Relaxed structures from a DFT study of the aqueous cleavage of the Si-N bond of Si(OPO(OH)2)(OH)2-NHSiH3 (a cluster model of nitride in phosphoric acid) by H3PO4; 3 further explicit waters

They can include metastable forms and fragments. Learned potentials proposed many of the starting structures.

The reactants' complex (17 H, 1 N, 13 O, 2 P and 2 Si atoms, singlet), relaxed in B3LYP-D4 in a continuum of water:
35
pbc="F F F"
O 0.456 -2.991 0.22
P -0.593 -2.233 1.094
O -1.96 -2.192 0.332
O -0.72 -2.795 2.454
O -0.086 -0.738 1.077
Si 0.126 0.795 1.571
O 0.758 0.879 3.039
O -1.155 1.726 1.359
N 1.43 1.325 0.415
Si 3.105 0.574 0.6
O 0.415 0.664 -2.155
P -0.234 -0.762 -2.445
O -1.619 -0.853 -1.848
O 0.767 -1.791 -2.006
O -0.463 -0.812 -4.029
O -2.65 1.39 -0.764
O 0.477 -1.3 4.452
O -1.065 2.755 -2.518
H -1.9 -1.697 -0.56
H 1.516 2.354 0.436
H 0.698 0.066 3.641
H -1.76 1.614 0.559
H 1.084 1.114 -0.555
H 3.75 1.301 1.706
H 2.872 -0.848 0.9
H 3.774 0.786 -0.697
H -0.159 1.477 -2.378
H -1.809 2.452 -1.946
H 0.354 -0.783 -4.556
H -2.368 0.527 -1.169
H -3.609 1.336 -0.632
H 0.065 -1.924 3.807
H 1.32 -1.711 4.7
H 0.622 -2.551 -0.699
H -1.441 2.846 -3.407

The products' complex (17 H, 1 N, 13 O, 2 P and 2 Si atoms, singlet), relaxed in B3LYP-D4 in a continuum of water:
35
pbc="F F F"
O -0.528 -1.798 0.601
P -0.413 -1.865 -0.902
O -0.942 -3.306 -1.319
O 0.937 -1.575 -1.491
O -1.496 -0.881 -1.535
Si -1.618 0.74 -1.814
O -3.156 1.18 -1.665
O -1.046 1.098 -3.276
N 1.804 -1.739 2.1
Si 1.567 -1.144 3.814
O -1.22 0.481 1.578
P -0.595 1.74 0.886
O -0.676 1.477 -0.67
O -1.298 2.97 1.314
O 0.936 1.813 1.18
O 2.451 0.086 0.011
O 1.186 -0.226 -3.841
O -3.74 3.125 0.027
H -0.838 -3.523 -2.262
H 3.218 0.438 -0.465
H -3.414 1.93 -1.049
H -0.191 0.661 -3.562
H 2.344 -1.077 1.504
H 0.686 -2.136 4.456
H 0.95 0.187 3.699
H 2.913 -1.104 4.414
H -0.936 -0.435 1.232
H 2.294 -2.642 2.061
H 0.897 -1.861 1.578
H 1.945 -0.481 -0.629
H 1.536 1.14 0.699
H 1.199 -0.773 -3.016
H 1.981 0.327 -3.793
H -3.834 3.984 -0.413
H -2.904 3.189 0.548

An intermediate (17 H, 1 N, 13 O, 2 P and 2 Si atoms, singlet), relaxed in B3LYP-D4 in a continuum of water:
35
pbc="F F F"
O -1.403 0.522 -1.595
P -1.575 0.996 -0.107
O -2.955 0.457 0.364
O -1.493 2.475 0.056
O -0.512 0.215 0.73
Si 1.14 -0.109 0.822
O 1.94 -0.364 -0.599
O 1.749 -0.36 2.34
N 0.692 -2.009 0.813
Si -0.138 -2.691 2.265
O 0.716 3.786 -0.056
P 1.928 2.791 -0.029
O 1.548 1.638 0.92
O 2.371 2.314 -1.373
O 3.112 3.615 0.62
O -1.129 -2.302 -1.469
O 0.306 1.713 -3.053
O -3.198 -2.087 0.283
H -3.088 -0.565 0.339
H 2.925 3.999 1.495
H 2.28 0.438 -1.044
H 2.106 0.428 2.776
H 1.563 -2.53 0.654
H 0.907 -3.092 3.226
H -1.04 -1.67 2.824
H -0.903 -3.874 1.815
H -1.068 -2.859 -2.26
H -2.521 -2.325 -0.398
H 1.099 1.94 -2.506
H -1.175 -1.377 -1.786
H -0.188 3.316 -0.023
H 0.629 1.12 -3.749
H -0.696 1.01 -2.176
H 0.122 -2.188 -0.036
H -4.051 -2.37 -0.083

A reactant or product on its own (6 H, 10 O, 2 P and 1 Si atoms, singlet), relaxed in B3LYP-D4 in a continuum of water:
19
pbc="F F F"
O -1.265 -0.322 -1.806
P -0.96 -1.446 -0.892
O -1.069 -2.818 -1.631
O -1.892 -1.564 0.362
O 0.505 -1.354 -0.314
Si 1.655 -0.233 0.06
O 2.754 -0.069 -1.106
O 2.484 -0.707 1.356
O 0.872 1.197 0.3
P -0.565 1.75 0.656
O -1.307 0.787 1.505
O -0.35 3.178 1.258
O -1.238 2.108 -0.71
H -0.893 -3.623 -1.109
H -1.824 -0.748 0.939
H 2.506 0.26 -1.984
H 2.036 -0.902 2.194
H -0.092 3.215 2.197
H -1.358 1.291 -1.277
